Relaxed structures from a DFT study of these cases:
- an O vacancy with added SH near the interface of amorphous Al2O3 on amorphous InGaZnO4
- an O vacancy near the interface of amorphous Al2O3 on amorphous InGaZnO4

They can include metastable forms and reference structures, such as a clean host or a free molecule. Learned potentials proposed many of the starting structures, and made any amorphous part.

A periodic cell (Al52Ga20HIn20O157SZn20, charge +3, net moment 2 μB), relaxed in r2SCAN:
271
Lattice="11 0 0 0 11 0 0 0 25.6374" pbc="T T T"
O 7.555 9.475 0.233
O 0.269 9.92 0.232
Ga 8.301 3.735 0.308
In 2.577 3.958 0.499
O 5.667 7.178 0.639
Zn 3.577 0.547 0.714
Zn 7.007 0.263 0.76
In 9.397 9.1 1.031
Ga 5.698 5.3 1.056
O 8.954 5.326 1.069
In 3.563 7.497 1.119
O 5.87 3.253 1.173
In 10.927 6.152 1.166
O 1.388 7.727 1.173
O 3.846 5.364 1.389
O 9.113 2.667 1.612
O 0.42 0.986 1.742
O 3.124 2.211 1.685
Zn 0.014 2.925 1.658
O 3.281 9.893 1.712
Zn 1.413 9.659 1.842
O 0.921 4.53 2.19
O 5.772 0.321 2.412
O 8.686 10.681 2.372
O 9.593 7.566 2.529
Ga 5.705 2.162 2.564
O 6.382 5.617 2.847
Zn 8.408 5.847 2.897
Ga 10.263 0.37 3.002
O 4.261 7.74 3.118
Ga 2.815 2.088 3.464
Zn 8.803 2.965 3.477
O 0.279 9.775 3.457
In 4.196 9.94 3.57
O 7.095 2.2 3.803
O 0.989 6.764 3.792
O 4.554 2.777 3.906
Zn 4.906 4.792 3.886
Ga 1.29 4.925 3.989
Ga 10.649 8.021 3.975
In 7.283 10.979 4.086
O 9.352 4.625 4.232
O 1.551 3.06 4.298
Zn 2.822 7.174 4.287
In 6.008 7.39 4.275
O 2.891 0.52 4.449
O 10.027 1.522 4.417
O 3.155 5.243 4.605
O 5.929 9.463 4.573
O 7.899 6.986 4.986
Zn 1.434 10.215 4.976
O 2.862 8.931 5.096
Ga 5.799 2.575 5.431
O 8.687 10.069 5.362
O 6.156 4.401 5.476
Zn 0.127 2.945 5.599
O 10.619 8.209 5.788
O 6.641 1.032 5.931
In 8.263 5.083 5.913
O 0.829 4.919 5.97
O 4.998 6.935 6.105
In 9.661 0.578 6.337
In 2.79 4.162 6.444
Zn 2.895 1.013 6.527
O 4.239 2.499 6.587
In 8.606 8.302 6.551
O 0.655 10.806 6.646
Zn 0.253 6.582 6.702
In 3.83 8.42 6.879
O 9.771 2.635 6.996
O 1.59 2.465 7.052
Zn 5.651 5.48 7.269
O 4.107 10.568 7.258
O 9.363 6.376 7.364
O 1.721 7.763 7.537
In 6.315 10.914 7.603
O 7.408 4.457 7.74
Ga 0.727 9.334 7.742
O 7.012 8.928 7.77
O 8.409 0.478 8.05
O 4.04 4.612 8.105
In 8.072 2.592 8.435
Ga 4.426 2.743 8.518
O 6.082 1.902 8.641
In 0.265 2.999 8.614
O 10.046 9.121 8.563
Zn 8.513 5.534 8.962
O 4.111 8.484 8.986
Ga 3.803 10.416 9.143
O 5.92 6.238 9.172
O 1.873 9.883 9.213
O 3.341 1.321 9.334
O 9.456 3.815 9.549
Zn 2.252 7.812 9.509
In 6.203 8.264 9.564
O 10.767 1.292 9.807
O 1.806 3.813 9.764
O 5.631 10.444 9.799
In 9.265 10.838 9.83
Ga 9.931 7.926 10.028
Zn 1.486 0.509 10.091
Ga 4.626 5.303 10.076
O 0.481 7.019 10.156
O 8.3 7.072 10.167
O 4.595 3.453 10.366
Zn 6.09 1.312 10.543
O 8.045 1.434 10.585
O 3.158 6.437 10.625
Ga 2.935 2.793 10.964
In 1.296 5.395 11.117
O 9.746 9.361 11.243
In 9.549 2.566 11.412
O 2.092 1.312 11.694
Zn 7.293 6.465 11.789
O 3.337 9.275 11.832
O 0.086 3.766 11.865
O 5.364 5.897 11.859
Ga 4.207 7.487 11.902
O 5.893 8.452 11.927
O 5.178 1.173 12.216
O 8.211 4.672 12.292
Zn 4.986 10.281 12.289
O 2.728 4.044 12.415
H 9.135 4.956 12.38
O 10.178 1.086 12.838
Ga 9.78 8.833 13.012
Ga 1.005 1.045 13.132
O 8.252 7.691 13.151
Al 1.116 3.864 13.287
Zn 4.215 4.973 13.308
Ga 2.289 9.002 13.348
O 0.897 5.582 13.372
O 0.535 8.181 13.35
O 3.349 7.216 13.488
Ga 5.836 1.99 13.676
O 5.738 3.83 13.73
O 7.722 2.276 13.846
Ga 6.678 8.426 13.777
Al 7.497 4.081 13.868
O 1.509 10.583 14.014
O 6.237 10.179 14.053
O 1.351 2.453 14.237
Al 0.676 6.829 14.521
O 9.475 9.83 14.512
S 9.957 3.941 14.605
In 9.155 0.924 14.701
O 7.439 5.465 14.998
O 3.122 9.119 15.104
O 5.773 7.551 15.229
Al 3.66 7.422 15.336
O 5.277 1.426 15.373
O 4.145 5.62 15.36
O 10.195 7.078 15.444
O 1.961 6.668 15.683
Al 6.129 10.884 15.678
Al 1.968 10.302 15.768
O 3.057 3.365 15.911
Al 5.829 5.659 15.868
Al 9.871 8.834 15.934
Al 8.65 6.374 16.03
O 10.456 1.929 16.125
Al 1.402 2.469 16.059
O 7.787 0.245 16.211
Al 2.515 5.027 16.173
O 0.672 4.19 16.335
O 8.251 8.141 16.348
O 2.157 0.924 16.358
O 0.43 9.549 16.425
Al 4.576 2.696 16.475
O 5.769 4.02 16.741
O 5.521 9.678 16.792
Al 9.796 3.464 16.901
Al 6.573 8.183 16.942
O 8.91 5.046 17.197
O 8.088 2.712 17.277
O 3.95 7.581 17.302
O 6.679 6.332 17.362
Al 7.275 4.229 17.657
O 2.703 10.06 17.668
Al 7.902 1.047 17.802
O 2.558 5.169 17.927
Al 4.192 9.232 17.871
O 4.259 1.851 17.965
O 1.463 2.499 18.123
Al 2.591 0.968 18.203
Al 0.941 9.493 18.164
Al 2.767 6.832 18.421
O 10.254 3.379 18.64
O 1.372 7.849 18.59
O 6.477 0.463 18.653
O 9.377 0.732 18.737
Al 1.175 4.259 18.685
O 6.795 8.459 18.709
O 10.218 9.014 18.703
O 0.894 0.145 18.911
Al 10.914 1.73 18.93
O 0.081 5.644 18.905
Al 7.215 6.744 19.169
Al 9.432 4.974 19.338
Al 10.698 7.346 19.337
O 7.478 4.653 19.357
O 8.941 6.751 19.386
Al 5.098 1.425 19.517
O 4.569 9.264 19.639
Al 9.493 10.24 19.728
Al 6.392 9.901 19.825
O 3.329 0.777 19.927
O 3.475 6.7 20.02
O 5.953 6.322 20.338
O 1.896 4.202 20.382
O 5.976 2.732 20.469
O 7.994 10.171 20.549
O 0.487 1.849 20.61
Al 1.019 0.112 20.823
Al 6.146 4.558 20.811
Al 4.876 7.699 20.799
O 5.571 0.274 20.904
O 2.058 9.659 20.861
O 9.794 4.64 21.035
Al 3.767 10.348 21.018
Al 2.97 5.43 21.123
O 0.122 7.379 21.053
O 10.444 10.365 21.158
O 6.25 8.71 21.456
Al 1.355 2.984 21.561
O 4.395 4.515 21.66
Al 6.6 1.599 21.842
Al 1.667 8.112 21.82
Al 0.089 5.726 21.913
O 3.655 8.287 22.03
O 1.877 6.259 22.225
Al 7.603 9.583 22.177
O 8.256 2.307 22.269
O 7.181 4.827 22.311
Al 8.841 4.143 22.444
O 2.727 2.402 22.544
O 1.056 0.362 22.62
O 0.528 3.993 22.698
O 3.898 10.898 22.809
Al 10.614 10.199 22.942
O 7.006 0.075 23.041
Al 4.166 3.329 22.954
O 9.069 9.048 23.035
O 5.62 2.346 23.157
O 9.805 5.894 23.17
O 0.763 8.79 23.306
Al 2.513 0.813 23.369
O 5.021 6.437 23.555
Al 6.572 5.754 23.704
Al 4.155 7.914 23.666
Al 9.284 7.43 23.801
Al 5.376 10.826 23.801
Al 8.702 1.685 23.888
O 10.013 0.526 24.214
O 9.329 3.506 24.21
O 7.577 7.149 24.209
O 5.376 9.114 24.265
Al 0.101 3.962 24.368
O 4.078 3.473 24.714
O 2.848 8.058 24.814
O 2.173 0.542 25.03
Al 5.734 2.636 25.041
Al 1.054 8.378 25.043
O 6.695 4.598 25.081
O 7.519 1.947 25.21
O 1.008 5.181 25.235
Al 6.561 8.211 25.215
O 5.227 0.804 25.291
O 10.267 7.658 25.266
O 0.619 2.603 25.369
Al 0.457 0.764 25.513

A periodic cell (Al52Ga20HIn20O157SZn20, charge +3), relaxed in r2SCAN:
271
Lattice="11 0 0 0 11 0 0 0 25.6374" pbc="T T T"
O 7.541 9.459 0.236
O 0.266 9.905 0.222
Ga 8.304 3.718 0.277
In 2.575 3.953 0.464
Zn 6.963 0.246 0.71
Zn 3.549 0.541 0.675
O 5.678 7.173 0.661
Ga 5.698 5.29 1.044
In 9.39 9.089 1.017
O 8.95 5.307 1.062
In 10.919 6.134 1.126
In 3.564 7.483 1.105
O 5.839 3.241 1.154
O 1.384 7.707 1.168
O 3.843 5.353 1.376
O 9.107 2.655 1.598
Zn 0.01 2.924 1.618
O 0.418 0.983 1.722
O 3.124 2.205 1.666
O 3.277 9.893 1.696
Zn 1.41 9.642 1.824
O 0.911 4.531 2.18
O 5.777 0.31 2.405
O 8.704 10.653 2.392
Ga 5.697 2.152 2.545
O 9.598 7.552 2.527
O 6.387 5.604 2.848
Zn 8.417 5.829 2.887
Ga 10.278 0.367 2.994
O 4.264 7.741 3.115
Ga 2.824 2.087 3.442
Zn 8.803 2.957 3.456
O 0.298 9.772 3.457
In 4.203 9.939 3.542
O 7.09 2.195 3.789
O 1.007 6.767 3.825
O 4.565 2.771 3.907
Zn 4.923 4.781 3.881
Ga 1.31 4.929 3.971
Ga 10.658 8.019 3.963
In 7.294 10.97 4.068
O 9.355 4.605 4.242
O 1.577 3.072 4.289
Zn 2.837 7.185 4.298
In 6.012 7.39 4.27
O 2.897 0.522 4.436
O 10.03 1.513 4.42
O 3.176 5.248 4.601
O 5.926 9.47 4.574
O 7.897 6.979 4.995
Zn 1.431 10.217 4.988
O 2.879 8.95 5.105
Ga 5.849 2.574 5.417
O 8.666 10.066 5.39
O 6.181 4.403 5.497
Zn 0.122 2.938 5.552
O 10.622 8.214 5.782
In 8.279 5.082 5.925
O 6.745 1.066 5.956
O 0.848 4.908 5.983
O 5.015 6.944 6.121
In 9.625 0.58 6.353
In 2.817 4.146 6.419
Zn 2.956 1.011 6.468
In 8.611 8.292 6.547
O 4.29 2.493 6.586
O 0.625 10.811 6.646
Zn 0.286 6.595 6.679
In 3.858 8.449 6.877
O 1.627 2.43 7.001
O 9.777 2.635 6.992
Zn 5.665 5.486 7.283
O 4.163 10.601 7.267
O 9.39 6.387 7.362
O 1.734 7.798 7.545
In 6.374 10.942 7.614
O 7.445 4.477 7.782
O 7.023 8.949 7.766
Ga 0.725 9.359 7.755
O 8.454 0.505 8.149
O 4.051 4.604 8.106
In 8.11 2.625 8.498
Ga 4.467 2.753 8.509
In 0.287 2.925 8.535
O 10.076 9.184 8.636
O 6.12 1.913 8.665
Zn 8.562 5.577 8.977
O 4.141 8.521 8.986
Ga 3.844 10.453 9.144
O 5.946 6.252 9.198
O 1.912 9.926 9.202
O 3.381 1.347 9.379
Zn 2.286 7.876 9.517
O 9.561 3.853 9.564
In 6.223 8.289 9.557
O 1.798 3.695 9.743
O 10.805 1.343 9.896
O 5.662 10.468 9.851
In 9.291 10.895 9.965
Zn 1.505 0.49 10.144
Ga 4.68 5.304 10.115
Ga 9.969 7.981 10.079
O 0.523 7.066 10.164
O 8.327 7.139 10.157
O 4.634 3.458 10.377
Zn 6.144 1.338 10.57
O 3.177 6.431 10.581
O 8.091 1.558 10.675
Ga 2.987 2.751 10.944
In 1.351 5.346 10.901
O 9.821 9.377 11.344
In 9.683 2.703 11.451
O 2.08 1.34 11.734
Zn 7.262 6.588 11.766
O 3.298 9.237 11.824
O 5.334 5.898 11.899
Ga 4.191 7.481 11.911
O 5.892 8.429 11.931
O 0.043 4.184 12.037
O 5.051 1.154 12.163
O 8.101 4.781 12.193
Zn 4.97 10.229 12.278
O 2.712 4.074 12.37
H 9.024 5.04 12.364
O 10.16 1.131 12.838
Ga 9.82 8.77 13.116
Ga 0.987 1.005 13.156
O 8.236 7.721 13.18
Al 1.19 3.876 13.36
Zn 4.124 5.08 13.374
O 0.526 7.929 13.39
Ga 2.246 8.908 13.35
O 3.295 7.189 13.487
O 5.712 3.765 13.609
Ga 5.306 2.039 13.661
Al 7.385 4.286 13.79
Ga 6.681 8.452 13.844
O 6.201 10.218 14.013
O 1.397 10.477 13.972
O 8.292 2.766 14.112
O 1.26 2.412 14.26
O 1.302 5.241 14.363
S 9.64 3.856 14.534
O 9.537 9.799 14.595
Al 0.699 6.813 14.8
In 9.368 0.893 14.86
O 7.278 5.575 14.974
O 3.188 9.185 15.027
O 5.695 7.625 15.24
O 4.101 5.649 15.323
O 5.234 1.476 15.372
Al 3.685 7.489 15.382
O 10.158 7.067 15.598
Al 6.126 10.924 15.644
Al 1.992 10.292 15.744
O 3.024 3.377 15.842
Al 2.319 5.043 16.034
Al 5.744 5.705 15.95
O 2.01 6.93 15.95
Al 1.373 2.436 16.132
Al 8.545 6.38 16.071
Al 9.852 8.829 16.1
O 7.779 0.276 16.162
O 2.246 0.912 16.298
O 8.167 8.185 16.301
O 10.55 1.777 16.358
O 0.476 9.529 16.401
Al 4.504 2.768 16.526
O 0.641 4.123 16.575
Al 9.864 3.453 16.838
O 5.743 4.049 16.753
O 5.519 9.753 16.79
Al 6.516 8.222 16.959
O 8.082 2.666 17.248
O 8.859 5.013 17.172
O 4.073 7.617 17.319
O 6.683 6.381 17.35
Al 7.284 4.155 17.649
O 2.717 10.043 17.646
Al 7.899 1.025 17.799
O 2.603 5.159 17.824
Al 4.221 9.269 17.897
O 4.273 1.854 17.969
O 1.51 2.414 18.143
Al 0.967 9.465 18.132
Al 2.606 0.94 18.193
Al 2.772 6.819 18.309
Al 1.162 4.241 18.495
O 10.169 8.968 18.55
O 10.214 3.34 18.63
O 1.385 7.847 18.616
O 6.477 0.449 18.661
O 9.352 0.666 18.73
O 6.782 8.471 18.717
Al 10.897 1.688 18.838
O 0.881 0.084 18.889
O 0.074 5.628 18.856
Al 7.208 6.735 19.154
O 7.443 4.643 19.333
Al 9.437 4.938 19.287
O 8.934 6.731 19.338
Al 10.697 7.311 19.288
Al 5.103 1.418 19.517
O 4.57 9.275 19.656
Al 9.484 10.171 19.681
Al 6.393 9.9 19.845
O 3.35 0.75 19.904
O 3.481 6.692 19.939
O 1.874 4.18 20.279
O 5.959 6.327 20.34
O 5.968 2.729 20.462
O 0.454 1.799 20.559
O 8.003 10.127 20.551
Al 0.989 0.081 20.787
Al 6.134 4.557 20.788
Al 4.853 7.685 20.768
O 5.583 0.277 20.917
O 2.065 9.649 20.861
O 9.759 4.646 21.003
Al 2.942 5.405 21.01
O 0.084 7.378 21.016
Al 3.758 10.343 21.01
O 10.451 10.263 21.108
Al 1.331 2.973 21.459
O 6.223 8.708 21.471
O 4.372 4.519 21.62
Al 6.591 1.601 21.83
Al 1.653 8.082 21.776
Al 0.069 5.708 21.854
O 3.637 8.23 22.017
O 1.856 6.226 22.139
Al 7.594 9.564 22.178
O 8.247 2.29 22.252
O 7.169 4.808 22.3
Al 8.831 4.119 22.412
O 2.702 2.386 22.481
O 1.02 0.332 22.592
O 0.51 3.959 22.637
O 3.877 10.881 22.796
Al 4.136 3.323 22.907
Al 10.605 10.156 22.905
O 7.009 0.066 23.05
O 9.06 9.027 23.034
O 5.6 2.344 23.138
O 9.822 5.871 23.159
Al 2.48 0.807 23.322
O 0.753 8.75 23.287
O 5.016 6.413 23.611
Al 6.571 5.734 23.693
Al 4.146 7.889 23.651
Al 9.288 7.405 23.783
Al 5.361 10.808 23.777
Al 8.682 1.653 23.867
O 9.996 0.498 24.2
O 9.319 3.487 24.189
O 7.58 7.127 24.203
Al 0.097 3.948 24.311
O 5.364 9.098 24.258
O 4.055 3.459 24.677
O 2.843 8.046 24.808
O 2.154 0.538 24.991
Al 5.715 2.632 25.012
Al 1.051 8.363 25.024
O 6.694 4.581 25.076
O 7.503 1.937 25.195
O 1.004 5.159 25.203
Al 6.553 8.19 25.2
O 5.211 0.792 25.27
O 0.603 2.595 25.339
O 10.26 7.643 25.259
Al 0.439 0.752 25.48

A periodic cell (Al52Ga20HIn20O157SZn20, charge +4, net moment 1 μB), relaxed in r2SCAN:
271
Lattice="11 0 0 0 11 0 0 0 25.6374" pbc="T T T"
O 7.551 9.46 0.249
O 0.283 9.914 0.232
Ga 8.313 3.716 0.28
In 2.594 3.956 0.464
O 5.674 7.164 0.63
Zn 6.982 0.252 0.725
Zn 3.571 0.535 0.682
Ga 5.715 5.291 1.041
In 9.402 9.098 1.027
O 8.96 5.306 1.064
In 10.929 6.143 1.14
In 3.577 7.484 1.107
O 5.871 3.254 1.151
O 1.403 7.711 1.177
O 3.86 5.348 1.4
O 9.123 2.653 1.598
Zn 0.021 2.938 1.619
O 0.443 0.998 1.732
O 3.162 2.211 1.668
O 3.283 9.892 1.702
Zn 1.417 9.644 1.837
O 0.917 4.541 2.194
O 5.771 0.319 2.41
O 8.702 10.675 2.386
Ga 5.673 2.163 2.534
O 9.596 7.562 2.54
O 6.397 5.627 2.846
Zn 8.42 5.841 2.884
Ga 10.278 0.39 2.982
O 4.276 7.751 3.121
Ga 2.821 2.101 3.438
Zn 8.79 2.977 3.444
O 0.285 9.786 3.459
In 4.21 9.951 3.545
O 7.077 2.216 3.772
Zn 4.905 4.811 3.847
O 0.992 6.784 3.842
O 4.558 2.8 3.903
Ga 1.31 4.947 3.977
Ga 10.645 8.039 3.982
In 7.293 10.989 4.061
O 1.594 3.089 4.307
O 9.352 4.611 4.251
Zn 2.825 7.211 4.281
In 6.016 7.408 4.286
O 2.902 0.536 4.434
O 10.026 1.529 4.413
O 3.173 5.277 4.604
O 5.924 9.494 4.599
O 7.901 7.002 5.008
Zn 1.43 10.246 4.973
O 2.87 8.967 5.106
Ga 5.851 2.604 5.393
O 8.65 10.071 5.394
Zn 0.097 2.966 5.529
O 6.169 4.433 5.492
O 10.621 8.234 5.808
O 6.764 1.108 5.943
In 8.26 5.097 5.922
O 0.838 4.909 5.985
O 5.029 6.968 6.143
In 9.625 0.588 6.334
In 2.814 4.145 6.398
Zn 2.955 1.018 6.455
O 4.295 2.497 6.576
In 8.604 8.306 6.565
O 0.623 10.822 6.64
Zn 0.27 6.59 6.677
In 3.83 8.446 6.875
O 1.634 2.433 6.997
O 9.772 2.636 6.986
Zn 5.646 5.486 7.282
O 4.164 10.611 7.28
O 9.374 6.391 7.367
O 1.723 7.786 7.551
In 6.354 10.953 7.561
Ga 0.705 9.345 7.717
O 7.428 4.472 7.787
O 7.021 8.986 7.797
O 8.436 0.509 8.126
O 4.032 4.6 8.11
In 8.092 2.619 8.473
Ga 4.458 2.747 8.492
In 0.288 2.908 8.511
O 10.06 9.174 8.617
O 6.1 1.879 8.658
Zn 8.545 5.574 8.974
O 4.117 8.519 8.981
Ga 3.815 10.454 9.148
O 5.932 6.249 9.211
O 1.889 9.921 9.189
O 3.351 1.354 9.391
Zn 2.267 7.871 9.524
In 6.184 8.289 9.544
O 9.566 3.849 9.553
O 1.753 3.673 9.782
O 10.772 1.321 9.882
In 9.246 10.872 9.927
O 5.585 10.456 9.961
Ga 4.66 5.289 10.11
O 8.318 7.143 10.145
Ga 9.959 7.979 10.063
Zn 1.464 0.452 10.164
O 0.505 7.053 10.179
O 4.634 3.443 10.364
Zn 6.114 1.368 10.575
O 3.154 6.407 10.587
O 8.067 1.548 10.671
Ga 2.989 2.708 10.922
In 1.313 5.331 10.909
O 9.82 9.385 11.326
In 9.715 2.666 11.375
O 1.992 1.359 11.739
Zn 7.244 6.631 11.741
O 3.261 9.207 11.805
O 5.325 5.876 11.911
Ga 4.162 7.459 11.912
O 5.866 8.401 11.935
O 4.94 1.167 12.132
O 0.012 4.153 12.12
O 8.069 4.791 12.137
Zn 4.963 10.226 12.12
H 8.997 5.034 12.303
O 2.738 4.05 12.361
O 10.097 1.181 12.885
Ga 9.808 8.765 13.091
Ga 0.932 1.001 13.176
O 8.215 7.743 13.171
Ga 2.235 8.914 13.349
Al 1.269 3.862 13.351
Zn 4.117 5.087 13.374
O 0.518 7.928 13.382
O 3.275 7.175 13.493
O 5.657 3.699 13.582
Ga 5.192 1.983 13.663
Al 7.262 4.341 13.675
Ga 6.646 8.48 13.82
O 6.186 10.249 13.986
O 1.386 10.485 13.984
O 8.369 2.993 14.193
O 1.173 2.426 14.282
O 1.269 5.215 14.376
S 9.639 3.998 14.563
O 9.558 9.803 14.571
Al 0.692 6.809 14.789
In 9.353 0.872 14.885
O 7.25 5.592 14.89
O 3.167 9.177 15.028
O 5.686 7.634 15.232
O 4.099 5.641 15.321
O 5.206 1.471 15.384
Al 3.676 7.485 15.381
O 10.141 7.067 15.574
Al 6.107 10.92 15.629
O 3.013 3.368 15.83
Al 1.982 10.284 15.762
Al 5.746 5.708 15.93
O 2.002 6.915 15.941
Al 2.312 5.042 16.045
Al 8.497 6.419 16.033
Al 9.859 8.826 16.062
O 7.763 0.277 16.15
Al 1.37 2.431 16.151
O 2.236 0.908 16.31
O 10.538 1.789 16.335
O 8.165 8.226 16.273
O 0.463 9.528 16.423
Al 4.496 2.771 16.541
O 0.645 4.112 16.614
O 5.754 4.049 16.735
O 5.51 9.754 16.784
Al 9.897 3.417 16.901
Al 6.519 8.239 16.944
O 8.854 4.953 16.985
O 8.101 2.631 17.243
O 6.753 6.381 17.29
O 4.086 7.604 17.318
Al 7.306 4.123 17.611
O 2.713 10.029 17.65
Al 7.901 0.997 17.811
O 2.63 5.149 17.828
Al 4.223 9.262 17.902
O 4.265 1.863 17.988
Al 2.604 0.924 18.217
O 1.498 2.404 18.165
Al 0.968 9.447 18.16
Al 2.805 6.806 18.332
Al 1.209 4.233 18.526
O 1.401 7.815 18.611
O 10.198 8.947 18.606
O 6.474 0.426 18.658
O 9.363 0.644 18.731
O 10.181 3.314 18.674
O 6.799 8.453 18.702
O 0.89 0.08 18.909
Al 10.899 1.675 18.895
O 0.086 5.584 18.883
Al 7.234 6.72 19.125
O 7.496 4.625 19.288
O 8.961 6.687 19.293
Al 10.721 7.282 19.294
Al 9.459 4.901 19.369
Al 5.106 1.395 19.53
O 4.589 9.252 19.654
Al 9.5 10.157 19.705
O 3.364 0.71 19.916
Al 6.404 9.88 19.85
O 3.508 6.678 19.958
O 1.908 4.169 20.295
O 5.985 6.298 20.302
O 5.994 2.715 20.454
O 0.471 1.797 20.594
O 8.013 10.115 20.553
Al 1.004 0.072 20.811
Al 6.147 4.538 20.786
Al 4.888 7.661 20.778
O 2.052 9.623 20.849
O 5.606 0.26 20.924
Al 2.968 5.399 21.035
O 0.09 7.35 21.028
Al 3.76 10.283 21.034
O 9.779 4.63 21.064
O 10.454 10.279 21.136
Al 1.361 2.971 21.485
O 6.258 8.678 21.463
O 4.398 4.503 21.62
Al 6.61 1.583 21.831
Al 1.651 8.078 21.785
Al 0.097 5.703 21.903
O 3.669 8.28 22.003
O 1.89 6.241 22.155
Al 7.612 9.553 22.186
O 8.26 2.28 22.259
O 7.183 4.807 22.292
Al 8.826 4.094 22.445
O 2.73 2.374 22.489
O 1.05 0.313 22.609
O 0.569 3.976 22.661
O 3.896 10.875 22.805
Al 4.16 3.312 22.912
Al 10.618 10.156 22.928
O 9.076 9.023 23.047
O 7.035 0.06 23.056
O 5.619 2.329 23.139
O 9.859 5.869 23.208
Al 2.506 0.802 23.337
O 0.761 8.741 23.296
O 5.03 6.431 23.54
Al 4.162 7.909 23.644
Al 6.578 5.743 23.682
Al 9.305 7.405 23.806
Al 5.383 10.818 23.784
Al 8.692 1.636 23.873
O 10.016 0.498 24.209
O 9.337 3.478 24.191
O 7.591 7.128 24.204
Al 0.11 3.966 24.326
O 5.387 9.105 24.255
O 4.079 3.467 24.678
O 2.861 8.048 24.806
O 2.174 0.548 25.005
Al 5.736 2.636 25.013
Al 1.068 8.366 25.036
O 6.704 4.585 25.06
O 7.519 1.937 25.199
O 1.024 5.171 25.221
Al 6.57 8.196 25.201
O 5.23 0.797 25.278
O 0.622 2.607 25.347
O 10.273 7.653 25.281
Al 0.46 0.762 25.49
